Relaxed structures from a DFT study of Cu substituting for Si at the Σ13 (510)[001] symmetric tilt grain boundary in diamond-cubic Si

They can include metastable forms and reference structures, such as a clean host or a free molecule. Learned potentials proposed many of the starting structures, and made any amorphous part.

A periodic cell (CuSi231, net moment 1 μB), relaxed in r2SCAN:
232
Lattice="10.8885 0 0 5.4442 13.8801 0 0 0 31.4618" pbc="T T T"
Si 5.045 6.423 0.218
Si 10.489 6.423 0.218
Si 5.801 10.143 0.286
Si 11.246 10.143 0.286
Si 4.026 8.535 0.518
Si 9.47 8.534 0.518
Si 3.291 4.962 0.941
Si 8.736 4.962 0.941
Si 5.907 2.293 1.015
Si 11.35 2.292 1.015
Si 6.969 6.303 1.738
Si 12.413 6.303 1.74
Si 8.003 12.915 1.995
Si 13.448 12.916 1.996
Si 6.306 11.193 2.313
Si 11.751 11.195 2.313
Si 4.545 3.694 2.414
Si 9.988 3.694 2.416
Si 8.402 8.024 2.612
Si 13.846 8.024 2.613
Si 1.579 1.039 2.753
Si 7.026 1.041 2.754
Si 9.875 12.281 3.326
Si 15.318 12.279 3.327
Si 5.809 5.306 3.49
Si 11.253 5.305 3.491
Si 3.055 2.571 3.849
Si 7.233 9.671 3.838
Si 12.677 9.673 3.838
Si 8.498 2.575 3.856
Si 4.373 6.987 4.299
Si 9.816 6.986 4.298
Si 0.254 0.056 4.42
Si 5.702 0.056 4.421
Si 1.768 4.223 4.982
Si 7.208 4.228 4.988
Si 8.603 11.184 4.986
Si 14.048 11.181 4.991
Si 5.79 8.579 5.373
Si 11.232 8.579 5.369
Si 4.377 1.599 5.539
Si 9.822 1.6 5.543
Si 3.08 5.904 5.962
Si 8.523 5.909 5.966
Si 7.148 12.814 5.955
Si 12.597 12.815 5.958
Si 5.786 3.194 6.564
Si 11.241 3.192 6.563
Si 4.501 10.134 6.584
Si 9.943 10.137 6.576
Si 7.137 7.508 7.016
Si 12.581 7.5 7.004
Si 3.044 0.496 7.108
Si 8.491 0.498 7.117
Si 4.429 4.846 7.564
Si 9.884 4.847 7.555
Si 5.822 11.774 7.623
Si 11.267 11.77 7.618
Si 8.543 9.074 8.135
Si 13.987 9.051 8.131
Si 1.709 2.104 8.164
Si 7.141 2.102 8.161
Si 5.765 6.45 8.625
Si 11.209 6.46 8.617
Si 9.854 13.328 8.727
Si 15.306 13.332 8.741
Si 8.517 3.75 9.134
Si 3.066 3.757 9.157
Si 7.22 10.715 9.188
Si 12.666 10.692 9.167
Si 5.791 1.041 9.768
Si 11.254 1.054 9.78
Si 4.428 8.001 9.797
Si 9.876 8.023 9.784
Si 7.133 5.352 10.162
Si 12.541 5.352 10.177
Si 13.956 12.247 10.376
Si 8.514 12.288 10.397
Si 4.484 2.729 10.739
Si 9.907 2.718 10.73
Si 5.877 9.639 10.759
Si 11.332 9.644 10.761
Si 2.991 6.846 11.341
Si 8.417 6.903 11.309
Si 12.528 13.84 11.433
Si 1.657 0.031 11.488
Si 5.823 4.351 11.832
Si 11.165 4.401 11.835
Si 4.51 11.146 11.909
Si 9.952 11.159 11.911
Si 8.526 1.632 12.242
Si 3.075 1.785 12.317
Si 7.138 8.531 12.418
Si 12.6 8.52 12.41
Si 4.327 5.766 12.963
Si 9.732 5.921 12.973
Si 5.684 12.805 13.127
Si 11.11 12.827 13.126
Si 7.27 3.247 13.318
Si 1.758 3.449 13.352
Si 9.024 9.624 13.43
Si 14.482 9.593 13.421
Si 5.263 7.826 13.733
Si 10.729 7.905 13.749
Si 9.699 0.645 13.984
Si 4.25 0.692 14.011
Si 8.625 4.654 14.705
Si 6.01 2.027 14.836
Si 11.451 2.024 14.768
Cu 3.221 4.644 14.773
Si 6.752 12.301 15.219
Si 12.2 12.298 15.206
Si 13.967 10.66 15.439
Si 2.307 0.548 15.498
Si 7.775 0.532 15.512
Si 8.53 10.69 15.45
Si 11.317 7.389 15.947
Si 10.455 3.7 16.035
Si 5.119 3.857 16.015
Si 5.859 7.445 15.951
Si 12.271 5.215 16.217
Si 6.92 5.357 16.277
Si 7.606 8.918 16.663
Si 13.042 8.891 16.665
Si 4.981 11.576 16.74
Si 10.435 11.592 16.745
Si 3.922 7.55 17.458
Si 9.381 7.58 17.468
Si 8.316 0.946 17.739
Si 2.894 0.99 17.707
Si 4.604 2.711 18.01
Si 9.997 2.665 18.062
Si 6.343 10.175 18.142
Si 11.798 10.178 18.134
Si 2.469 5.819 18.302
Si 7.96 5.875 18.363
Si 14.753 12.824 18.48
Si 9.3 12.852 18.468
Si 1.016 1.602 19.044
Si 6.452 1.602 19.058
Si 5.072 8.562 19.211
Si 10.536 8.576 19.218
Si 3.657 4.207 19.555
Si 9.101 4.209 19.581
Si 7.831 11.31 19.572
Si 13.281 11.297 19.578
Si 6.52 6.897 20.031
Si 11.964 6.884 20.016
Si 10.619 13.827 20.143
Si 16.079 13.823 20.138
Si 2.286 2.698 20.707
Si 7.724 2.698 20.718
Si 14.571 9.649 20.712
Si 9.123 9.659 20.706
Si 5.097 5.302 21.092
Si 10.548 5.303 21.103
Si 6.507 12.278 21.264
Si 11.95 12.28 21.257
Si 3.731 1.065 21.68
Si 9.183 1.065 21.675
Si 7.809 7.983 21.693
Si 13.253 7.972 21.688
Si 6.383 3.745 22.303
Si 11.838 3.745 22.302
Si 5.096 10.685 22.294
Si 10.539 10.688 22.29
Si 3.753 6.383 22.733
Si 9.196 6.387 22.736
Si 7.838 13.381 22.834
Si 13.284 13.382 22.827
Si 5.061 2.108 23.341
Si 10.51 2.108 23.337
Si 6.458 9.038 23.297
Si 11.899 9.035 23.29
Si 7.785 4.827 23.848
Si 2.345 4.826 23.85
Si 9.178 11.777 23.889
Si 14.621 11.777 23.887
Si 6.473 0.548 24.448
Si 5.12 7.432 24.352
Si 10.563 7.433 24.354
Si 1.027 0.548 24.452
Si 3.665 3.188 24.89
Si 9.11 3.189 24.885
Si 7.818 10.128 24.892
Si 13.261 10.126 24.887
Si 6.458 5.87 25.51
Si 11.903 5.87 25.509
Si 5.081 12.835 25.492
Si 10.528 12.835 25.492
Si 3.784 8.535 25.918
Si 9.229 8.536 25.921
Si 2.373 1.63 26.091
Si 7.818 1.631 26.087
Si 5.005 4.237 26.477
Si 10.448 4.238 26.475
Si 6.399 11.159 26.473
Si 11.844 11.158 26.471
Si 7.908 6.993 27.044
Si 13.353 6.993 27.044
Si 3.793 0.039 27.16
Si 9.236 0.04 27.16
Si 6.377 2.726 27.623
Si 11.819 2.727 27.623
Si 5.109 9.509 27.606
Si 10.554 9.509 27.608
Si 7.797 12.241 27.969
Si 13.241 12.241 27.968
Si 3.733 5.336 28.137
Si 9.178 5.336 28.136
Si 6.582 7.977 28.709
Si 12.027 7.977 28.709
Si 5.206 1.079 28.847
Si 10.649 1.08 28.846
Si 9.064 10.632 29.045
Si 14.508 10.632 29.044
Si 7.301 4.25 29.148
Si 1.856 4.25 29.149
Si 5.605 5.972 29.466
Si 11.049 5.972 29.466
Si 6.638 13.24 29.721
Si 12.082 13.239 29.721
Si 7.701 9.232 30.445
Si 13.145 9.232 30.446
Si 4.871 11.901 30.519
Si 10.315 11.901 30.52
Si 4.138 1.593 30.942
Si 9.582 1.593 30.941
Si 2.362 3.202 31.176
Si 7.807 3.202 31.175
Si 8.562 13.363 31.242
Si 14.006 13.362 31.242

A periodic cell (CuSi231, net moment 1 μB), relaxed in r2SCAN:
232
Lattice="10.8885 0 0 5.4442 13.8801 0 0 0 31.4618" pbc="T T T"
Si 5.047 6.421 0.223
Si 10.491 6.421 0.222
Si 5.798 10.143 0.285
Si 11.242 10.143 0.286
Si 4.024 8.531 0.523
Si 9.468 8.531 0.519
Si 3.297 4.955 0.946
Si 8.741 4.955 0.945
Si 5.91 2.285 1.016
Si 11.354 2.286 1.016
Si 6.973 6.293 1.746
Si 12.417 6.293 1.744
Si 8.011 12.904 1.997
Si 13.454 12.901 1.998
Si 6.315 11.181 2.315
Si 11.759 11.176 2.318
Si 4.55 3.683 2.419
Si 9.993 3.684 2.419
Si 8.411 8.01 2.619
Si 13.854 8.008 2.622
Si 1.588 1.029 2.755
Si 7.033 1.028 2.753
Si 9.885 12.267 3.326
Si 15.328 12.266 3.328
Si 5.82 5.288 3.498
Si 11.264 5.29 3.497
Si 7.241 9.656 3.84
Si 12.685 9.651 3.849
Si 3.065 2.557 3.859
Si 8.509 2.557 3.858
Si 4.38 6.963 4.312
Si 9.826 6.967 4.308
Si 0.268 0.04 4.423
Si 5.713 0.041 4.421
Si 1.775 4.205 4.993
Si 7.219 4.205 4.996
Si 8.62 11.162 4.985
Si 14.061 11.164 4.989
Si 11.25 8.546 5.391
Si 5.803 8.555 5.374
Si 4.395 1.584 5.546
Si 9.836 1.583 5.546
Si 3.096 5.87 5.985
Si 8.54 5.879 5.976
Si 7.173 12.795 5.95
Si 12.61 12.798 5.956
Si 5.809 3.171 6.584
Si 11.252 3.171 6.577
Si 4.514 10.112 6.577
Si 9.958 10.113 6.579
Si 7.148 7.472 7.014
Si 12.594 7.455 7.037
Si 3.066 0.477 7.114
Si 8.507 0.477 7.115
Si 4.445 4.811 7.597
Si 9.89 4.816 7.582
Si 5.851 11.745 7.608
Si 11.283 11.751 7.615
Si 8.564 9.024 8.125
Si 14.006 9.027 8.126
Si 1.73 2.082 8.171
Si 7.169 2.079 8.182
Si 5.785 6.424 8.637
Si 11.233 6.392 8.669
Si 9.879 13.311 8.735
Si 15.341 13.309 8.716
Si 3.093 3.708 9.203
Si 8.535 3.727 9.183
Si 7.244 10.663 9.163
Si 12.686 10.668 9.158
Si 5.825 1.019 9.791
Si 11.277 1.024 9.775
Si 4.441 7.985 9.791
Si 9.892 7.977 9.786
Si 7.117 5.319 10.205
Si 12.566 5.282 10.257
Si 14.003 12.223 10.34
Si 8.531 12.224 10.367
Si 11.343 9.614 10.741
Si 4.495 2.669 10.806
Si 9.961 2.696 10.766
Si 5.904 9.613 10.751
Si 2.989 6.865 11.331
Si 8.448 6.856 11.326
Si 7.12 13.82 11.44
Si 12.609 13.811 11.419
Si 5.784 4.351 11.891
Si 4.535 11.131 11.891
Si 9.987 11.133 11.886
Si 11.26 4.281 11.975
Si 3.147 1.537 12.345
Si 8.559 1.635 12.262
Si 7.172 8.515 12.413
Si 12.61 8.531 12.412
Si 4.306 5.878 12.994
Si 9.783 5.882 12.998
Si 5.684 12.808 13.108
Si 11.23 12.754 13.073
Si 7.288 3.248 13.322
Si 9.035 9.633 13.416
Si 14.487 9.62 13.419
Si 1.858 3.105 13.473
Si 5.286 7.892 13.736
Si 10.735 7.908 13.741
Si 9.684 0.617 14.034
Si 4.364 0.476 14.053
Si 3.193 4.627 14.745
Si 8.614 4.672 14.721
Si 6.03 1.966 14.771
Si 11.39 1.921 14.994
Si 6.756 12.344 15.179
Si 12.221 12.265 15.195
Cu 2.4 0.599 15.324
Si 8.516 10.713 15.427
Si 13.994 10.679 15.444
Si 7.761 0.507 15.516
Si 5.103 3.74 16
Si 10.488 3.784 16.041
Si 5.833 7.477 15.954
Si 11.285 7.47 15.954
Si 6.85 5.367 16.249
Si 12.3 5.356 16.257
Si 13.032 8.94 16.676
Si 7.585 8.951 16.66
Si 4.991 11.633 16.729
Si 10.417 11.619 16.706
Si 3.904 7.598 17.471
Si 9.35 7.607 17.463
Si 2.785 1.091 17.57
Si 8.304 0.99 17.727
Si 4.558 2.731 18.019
Si 9.979 2.729 18.066
Si 6.328 10.22 18.131
Si 11.766 10.221 18.131
Si 2.466 5.886 18.349
Si 7.908 5.895 18.341
Si 9.225 12.921 18.357
Si 14.736 12.864 18.472
Si 0.986 1.647 19.031
Si 6.423 1.635 19.038
Si 5.057 8.616 19.212
Si 10.505 8.612 19.211
Si 7.818 11.362 19.544
Si 3.638 4.241 19.56
Si 9.058 4.253 19.581
Si 13.253 11.339 19.569
Si 6.494 6.936 20.022
Si 11.936 6.928 20.025
Si 10.553 13.87 20.081
Si 16.06 13.859 20.129
Si 2.26 2.73 20.7
Si 7.693 2.725 20.709
Si 9.101 9.704 20.694
Si 14.542 9.69 20.708
Si 5.081 5.337 21.092
Si 10.518 5.338 21.1
Si 6.49 12.312 21.248
Si 11.893 12.322 21.22
Si 3.704 1.097 21.664
Si 9.157 1.095 21.663
Si 7.788 8.022 21.682
Si 13.232 8.008 21.689
Si 6.362 3.774 22.301
Si 11.808 3.774 22.294
Si 5.077 10.72 22.283
Si 10.517 10.72 22.282
Si 3.731 6.411 22.731
Si 9.173 6.423 22.732
Si 7.82 13.408 22.823
Si 13.243 13.413 22.801
Si 5.038 2.132 23.33
Si 10.486 2.133 23.33
Si 6.435 9.067 23.289
Si 11.878 9.068 23.287
Si 2.322 4.849 23.843
Si 7.769 4.854 23.843
Si 9.158 11.804 23.883
Si 14.59 11.808 23.868
Si 5.103 7.456 24.347
Si 1.008 0.572 24.443
Si 6.452 0.574 24.44
Si 10.545 7.461 24.35
Si 3.643 3.21 24.883
Si 9.092 3.213 24.881
Si 7.8 10.152 24.885
Si 13.244 10.152 24.881
Si 6.44 5.891 25.506
Si 11.884 5.893 25.505
Si 5.059 12.857 25.479
Si 10.513 12.856 25.487
Si 3.767 8.557 25.913
Si 9.21 8.558 25.918
Si 2.356 1.647 26.085
Si 7.802 1.649 26.081
Si 4.99 4.254 26.472
Si 10.435 4.255 26.472
Si 6.379 11.18 26.465
Si 11.83 11.178 26.468
Si 7.896 7.008 27.04
Si 13.34 7.009 27.039
Si 3.778 0.055 27.157
Si 9.221 0.056 27.155
Si 6.362 2.74 27.619
Si 11.806 2.741 27.621
Si 5.098 9.523 27.601
Si 10.543 9.524 27.604
Si 7.785 12.253 27.964
Si 13.232 12.252 27.967
Si 3.722 5.352 28.134
Si 9.166 5.351 28.135
Si 6.571 7.988 28.706
Si 12.016 7.988 28.707
Si 5.197 1.088 28.844
Si 10.64 1.088 28.844
Si 9.053 10.642 29.043
Si 14.499 10.641 29.043
Si 1.849 4.259 29.148
Si 7.293 4.259 29.148
Si 5.596 5.981 29.466
Si 11.041 5.981 29.465
Si 6.631 13.248 29.721
Si 12.076 13.247 29.721
Si 7.697 9.235 30.445
Si 13.142 9.235 30.446
Si 4.867 11.903 30.519
Si 10.311 11.904 30.519
Si 4.135 1.594 30.942
Si 9.579 1.593 30.943
Si 2.361 3.204 31.174
Si 7.805 3.203 31.174
Si 8.558 13.364 31.243
Si 14.003 13.362 31.244

A periodic cell (CuSi231, net moment 1 μB), relaxed in r2SCAN:
232
Lattice="10.8885 0 0 5.4442 13.8801 0 0 0 31.4618" pbc="T T T"
Si 5.035 6.42 0.221
Si 10.479 6.419 0.221
Si 5.793 10.141 0.289
Si 11.237 10.14 0.289
Si 4.016 8.532 0.526
Si 9.46 8.531 0.522
Si 3.279 4.962 0.945
Si 8.722 4.96 0.947
Si 5.894 2.293 1.02
Si 11.335 2.295 1.02
Si 6.954 6.298 1.748
Si 12.399 6.299 1.747
Si 7.983 12.918 2.001
Si 13.43 12.915 1.999
Si 6.288 11.194 2.318
Si 11.733 11.191 2.319
Si 4.527 3.692 2.421
Si 9.97 3.693 2.425
Si 8.386 8.023 2.617
Si 13.829 8.022 2.623
Si 1.552 1.04 2.762
Si 7.008 1.04 2.76
Si 9.855 12.28 3.329
Si 15.297 12.278 3.333
Si 5.789 5.303 3.501
Si 11.234 5.305 3.499
Si 7.212 9.669 3.842
Si 12.655 9.669 3.849
Si 3.028 2.572 3.856
Si 8.474 2.576 3.867
Si 4.348 6.98 4.313
Si 9.794 6.986 4.307
Si 0.221 0.059 4.432
Si 5.678 0.057 4.425
Si 1.738 4.219 4.997
Si 7.181 4.225 5.005
Si 8.579 11.185 4.989
Si 14.024 11.183 4.997
Si 5.767 8.576 5.377
Si 11.209 8.576 5.386
Si 4.349 1.597 5.543
Si 9.783 1.602 5.565
Si 3.05 5.897 5.981
Si 8.5 5.907 5.976
Si 7.123 12.816 5.957
Si 12.57 12.818 5.965
Si 5.747 3.193 6.578
Si 11.208 3.192 6.582
Si 4.475 10.131 6.585
Si 9.917 10.142 6.581
Si 7.11 7.502 7.021
Si 12.549 7.486 7.028
Si 3.014 0.5 7.114
Si 8.438 0.508 7.145
Si 4.393 4.839 7.591
Si 9.846 4.843 7.577
Si 5.794 11.777 7.619
Si 11.238 11.779 7.624
Si 13.962 9.047 8.13
Si 8.518 9.071 8.132
Si 1.679 2.101 8.18
Si 7.068 2.11 8.202
Si 5.735 6.449 8.63
Si 11.182 6.436 8.656
Si 9.82 13.337 8.74
Si 15.28 13.338 8.74
Si 3.019 3.759 9.194
Si 8.461 3.754 9.15
Si 7.192 10.711 9.176
Si 12.641 10.69 9.16
Si 5.702 1.063 9.836
Si 11.221 1.054 9.792
Si 4.393 7.997 9.795
Si 9.845 8.018 9.785
Si 7.072 5.347 10.192
Si 12.49 5.316 10.251
Si 8.486 12.275 10.39
Si 13.927 12.251 10.361
Si 9.873 2.732 10.725
Si 5.847 9.642 10.742
Si 11.31 9.64 10.752
Si 4.356 2.755 10.855
Si 2.955 6.86 11.342
Si 8.377 6.912 11.305
Si 12.506 13.838 11.434
Si 7.068 13.878 11.488
Si 11.127 4.317 11.928
Si 5.761 4.377 11.886
Si 4.476 11.143 11.889
Si 9.943 11.159 11.898
Si 8.505 1.63 12.223
Si 12.584 8.537 12.412
Si 7.135 8.573 12.404
Si 2.966 1.699 12.465
Si 9.707 5.922 12.949
Si 4.319 5.904 13
Si 5.666 12.766 13.111
Si 11.135 12.788 13.118
Si 7.26 3.247 13.31
Cu 1.846 3.544 13.382
Si 9.027 9.632 13.416
Si 14.465 9.62 13.423
Si 5.288 7.922 13.74
Si 10.714 7.902 13.73
Si 4.289 0.622 14.034
Si 9.712 0.632 13.952
Si 11.564 1.955 14.572
Si 8.65 4.651 14.682
Si 6.045 1.983 14.816
Si 3.353 4.622 14.772
Si 6.752 12.27 15.203
Si 12.22 12.284 15.204
Si 8.541 10.677 15.443
Si 13.986 10.673 15.447
Si 2.357 0.49 15.481
Si 7.8 0.517 15.494
Si 10.624 3.724 15.852
Si 5.877 7.447 15.942
Si 11.327 7.438 15.929
Si 5.182 3.759 16.067
Si 12.389 5.334 16.184
Si 6.937 5.352 16.263
Si 7.628 8.909 16.667
Si 13.066 8.905 16.665
Si 5.001 11.572 16.745
Si 10.45 11.585 16.737
Si 3.949 7.565 17.457
Si 9.409 7.58 17.463
Si 2.905 0.976 17.7
Si 8.367 0.958 17.701
Si 10.09 2.665 17.927
Si 4.619 2.685 18.052
Si 6.37 10.174 18.141
Si 11.816 10.182 18.136
Si 2.509 5.847 18.322
Si 7.982 5.873 18.343
Si 9.324 12.843 18.46
Si 14.777 12.835 18.474
Si 1.04 1.597 19.03
Si 6.495 1.59 19.042
Si 5.099 8.567 19.213
Si 10.554 8.579 19.218
Si 9.165 4.196 19.494
Si 3.678 4.21 19.563
Si 7.855 11.308 19.572
Si 13.301 11.305 19.574
Si 6.543 6.894 20.023
Si 11.988 6.891 20.017
Si 10.654 13.822 20.13
Si 16.102 13.825 20.134
Si 2.302 2.697 20.701
Si 7.781 2.7 20.677
Si 9.144 9.657 20.707
Si 14.591 9.654 20.708
Si 5.123 5.304 21.092
Si 10.569 5.294 21.072
Si 6.529 12.28 21.259
Si 11.967 12.275 21.258
Si 3.757 1.064 21.665
Si 9.207 1.064 21.668
Si 7.827 7.981 21.689
Si 13.274 7.978 21.688
Si 6.427 3.744 22.274
Si 11.851 3.743 22.292
Si 5.115 10.689 22.291
Si 10.557 10.685 22.293
Si 3.773 6.384 22.731
Si 9.215 6.377 22.717
Si 7.861 13.384 22.827
Si 13.301 13.384 22.822
Si 5.092 2.111 23.32
Si 10.526 2.109 23.335
Si 6.473 9.037 23.293
Si 11.917 9.033 23.29
Si 2.359 4.825 23.842
Si 7.804 4.826 23.84
Si 9.192 11.776 23.887
Si 14.635 11.778 23.883
Si 10.577 7.427 24.344
Si 1.044 0.548 24.447
Si 6.487 0.548 24.443
Si 5.133 7.434 24.352
Si 3.686 3.188 24.874
Si 9.123 3.187 24.882
Si 7.829 10.128 24.889
Si 13.273 10.128 24.887
Si 6.471 5.867 25.504
Si 11.914 5.866 25.505
Si 5.094 12.836 25.49
Si 10.54 12.837 25.49
Si 3.793 8.534 25.919
Si 9.239 8.53 25.914
Si 2.389 1.632 26.082
Si 7.827 1.631 26.086
Si 5.014 4.237 26.471
Si 10.458 4.237 26.473
Si 6.407 11.157 26.47
Si 11.852 11.157 26.469
Si 7.915 6.991 27.042
Si 13.358 6.992 27.042
Si 3.8 0.038 27.158
Si 9.243 0.038 27.158
Si 6.381 2.724 27.622
Si 11.829 2.724 27.619
Si 5.114 9.51 27.607
Si 10.558 9.508 27.604
Si 7.801 12.242 27.968
Si 13.245 12.241 27.969
Si 3.738 5.333 28.134
Si 9.182 5.333 28.135
Si 6.585 7.975 28.707
Si 12.029 7.974 28.709
Si 5.206 1.08 28.848
Si 10.651 1.08 28.846
Si 9.064 10.63 29.044
Si 14.508 10.63 29.046
Si 1.858 4.249 29.149
Si 7.302 4.249 29.149
Si 5.605 5.971 29.468
Si 11.049 5.97 29.469
Si 6.636 13.237 29.721
Si 12.08 13.237 29.722
Si 7.697 9.232 30.447
Si 13.141 9.231 30.449
Si 4.867 11.9 30.522
Si 10.31 11.899 30.522
Si 4.13 1.592 30.943
Si 9.574 1.593 30.941
Si 2.353 3.201 31.179
Si 7.797 3.201 31.178
Si 8.554 13.361 31.247
Si 14 13.361 31.246

A periodic cell (CuSi231, net moment 1 μB), relaxed in r2SCAN:
232
Lattice="10.8885 0 0 5.4442 13.8801 0 0 0 31.4618" pbc="T T T"
Si 5.059 6.423 0.221
Si 10.502 6.423 0.218
Si 5.809 10.143 0.285
Si 11.255 10.143 0.287
Si 4.036 8.533 0.517
Si 9.481 8.533 0.518
Si 3.31 4.96 0.946
Si 8.75 4.962 0.941
Si 5.922 2.292 1.015
Si 11.364 2.292 1.014
Si 6.986 6.304 1.74
Si 12.43 6.302 1.737
Si 8.02 12.914 1.993
Si 13.463 12.915 1.995
Si 6.324 11.194 2.309
Si 11.768 11.191 2.314
Si 4.571 3.697 2.42
Si 10.005 3.694 2.413
Si 8.422 8.023 2.615
Si 13.864 8.021 2.613
Si 1.603 1.042 2.749
Si 7.043 1.042 2.753
Si 9.893 12.282 3.324
Si 15.339 12.285 3.321
Si 5.84 5.308 3.5
Si 11.275 5.302 3.488
Si 7.253 9.675 3.835
Si 12.699 9.669 3.84
Si 3.081 2.572 3.85
Si 8.519 2.575 3.854
Si 4.394 6.987 4.298
Si 9.843 6.984 4.298
Si 0.278 0.06 4.415
Si 5.72 0.057 4.418
Si 1.794 4.224 4.979
Si 7.248 4.232 5.001
Si 8.624 11.185 4.985
Si 14.072 11.184 4.981
Si 5.815 8.578 5.367
Si 11.258 8.572 5.374
Si 4.406 1.606 5.542
Si 9.849 1.605 5.536
Si 12.618 12.814 5.948
Si 3.105 5.902 5.965
Si 8.578 5.909 5.986
Si 7.175 12.824 5.95
Si 5.82 3.199 6.571
Si 11.27 3.194 6.56
Si 4.53 10.143 6.571
Si 9.966 10.132 6.57
Si 7.167 7.502 7.002
Si 12.611 7.497 7.016
Si 3.07 0.506 7.11
Si 8.515 0.499 7.099
Si 4.457 4.851 7.568
Si 9.954 4.853 7.59
Si 5.85 11.781 7.612
Si 11.289 11.767 7.606
Si 8.57 9.058 8.123
Si 14.011 9.066 8.112
Si 1.729 2.112 8.166
Si 7.187 2.106 8.16
Si 5.806 6.451 8.617
Si 11.299 6.459 8.686
Si 9.885 13.329 8.716
Si 15.324 13.34 8.722
Si 8.566 3.753 9.143
Si 3.101 3.756 9.166
Si 7.259 10.713 9.161
Si 12.683 10.692 9.162
Si 5.831 1.035 9.751
Si 11.267 1.054 9.772
Si 4.486 8.044 9.758
Si 9.888 8.003 9.789
Si 7.134 5.314 10.164
Si 12.681 5.374 10.29
Si 8.54 12.273 10.368
Si 13.97 12.263 10.355
Si 4.517 2.708 10.723
Si 11.334 9.634 10.742
Si 5.91 9.671 10.739
Si 9.961 2.74 10.751
Si 8.419 6.874 11.309
Si 3.174 6.966 11.412
Si 12.551 13.847 11.432
Si 7.115 13.869 11.446
Si 5.744 4.413 11.808
Si 11.256 4.392 11.898
Si 9.957 11.142 11.897
Si 4.524 11.177 11.883
Si 8.537 1.664 12.237
Si 3.103 1.688 12.251
Si 7.098 8.502 12.402
Si 12.604 8.55 12.416
Si 9.745 5.901 12.982
Cu 4.293 5.736 13.073
Si 5.683 12.825 13.114
Si 11.12 12.804 13.117
Si 1.865 3.317 13.349
Si 7.225 3.276 13.281
Si 9.001 9.609 13.409
Si 14.429 9.698 13.413
Si 5.118 7.882 13.647
Si 10.721 7.904 13.739
Si 4.242 0.649 13.991
Si 9.694 0.668 13.988
Si 8.598 4.642 14.707
Si 5.991 2.011 14.777
Si 11.467 2.008 14.785
Si 3.143 4.74 14.839
Si 6.734 12.299 15.209
Si 12.175 12.309 15.217
Si 8.497 10.675 15.43
Si 2.315 0.528 15.508
Si 7.752 0.547 15.503
Si 13.946 10.696 15.461
Si 5.742 7.406 15.871
Si 5.043 3.738 16.039
Si 10.474 3.719 16.029
Si 11.259 7.434 15.957
Si 6.827 5.337 16.246
Si 12.237 5.306 16.322
Si 7.537 8.891 16.601
Si 13.008 8.912 16.66
Si 4.962 11.593 16.743
Si 10.401 11.586 16.74
Si 9.317 7.58 17.445
Si 3.868 7.551 17.451
Si 2.866 0.966 17.727
Si 8.296 0.955 17.73
Si 9.986 2.667 18.05
Si 4.566 2.678 18.061
Si 6.312 10.158 18.111
Si 11.761 10.182 18.138
Si 7.899 5.861 18.333
Si 2.435 5.85 18.376
Si 9.276 12.832 18.477
Si 14.726 12.834 18.482
Si 0.989 1.596 19.052
Si 6.434 1.586 19.07
Si 5.046 8.554 19.195
Si 10.484 8.575 19.203
Si 3.631 4.204 19.578
Si 9.069 4.209 19.561
Si 7.805 11.285 19.561
Si 13.254 11.298 19.578
Si 6.491 6.891 20.024
Si 11.922 6.901 20.04
Si 10.604 13.809 20.148
Si 16.053 13.82 20.145
Si 2.26 2.69 20.717
Si 7.708 2.695 20.718
Si 14.547 9.644 20.702
Si 9.1 9.652 20.712
Si 5.077 5.301 21.103
Si 10.512 5.299 21.1
Si 6.485 12.266 21.254
Si 11.932 12.271 21.268
Si 3.715 1.057 21.681
Si 9.164 1.063 21.681
Si 7.785 7.974 21.691
Si 13.226 7.98 21.697
Si 6.369 3.742 22.306
Si 11.81 3.743 22.303
Si 5.075 10.677 22.287
Si 10.52 10.68 22.296
Si 3.731 6.385 22.736
Si 9.173 6.382 22.738
Si 7.821 13.369 22.826
Si 13.269 13.378 22.832
Si 5.047 2.102 23.34
Si 10.493 2.104 23.343
Si 6.439 9.033 23.295
Si 11.883 9.036 23.302
Si 2.326 4.822 23.849
Si 7.77 4.822 23.853
Si 9.163 11.773 23.891
Si 14.608 11.773 23.886
Si 1.016 0.542 24.449
Si 5.103 7.429 24.354
Si 10.549 7.427 24.354
Si 6.46 0.546 24.452
Si 3.652 3.186 24.888
Si 9.098 3.187 24.89
Si 7.804 10.123 24.89
Si 13.249 10.126 24.893
Si 6.445 5.868 25.512
Si 11.891 5.867 25.511
Si 5.073 12.829 25.491
Si 10.517 12.832 25.494
Si 3.775 8.535 25.922
Si 9.219 8.533 25.921
Si 2.365 1.624 26.088
Si 7.809 1.626 26.09
Si 4.995 4.234 26.477
Si 10.442 4.234 26.478
Si 6.393 11.156 26.474
Si 11.836 11.158 26.476
Si 7.901 6.989 27.044
Si 13.346 6.989 27.043
Si 3.787 0.037 27.162
Si 9.231 0.036 27.16
Si 6.371 2.724 27.623
Si 11.817 2.723 27.623
Si 5.105 9.505 27.608
Si 10.549 9.505 27.607
Si 7.795 12.236 27.969
Si 13.239 12.238 27.97
Si 3.73 5.336 28.138
Si 9.174 5.335 28.137
Si 6.581 7.975 28.711
Si 12.025 7.975 28.71
Si 5.205 1.077 28.847
Si 10.649 1.075 28.845
Si 9.065 10.63 29.046
Si 14.508 10.63 29.045
Si 1.857 4.247 29.15
Si 7.3 4.247 29.148
Si 5.605 5.969 29.467
Si 11.049 5.969 29.465
Si 6.641 13.238 29.721
Si 12.085 13.24 29.722
Si 7.706 9.229 30.447
Si 13.15 9.229 30.446
Si 4.875 11.899 30.518
Si 10.32 11.898 30.519
Si 4.147 1.593 30.944
Si 9.591 1.592 30.942
Si 2.374 3.204 31.178
Si 7.818 3.203 31.175
Si 8.569 13.363 31.24
Si 14.013 13.363 31.241
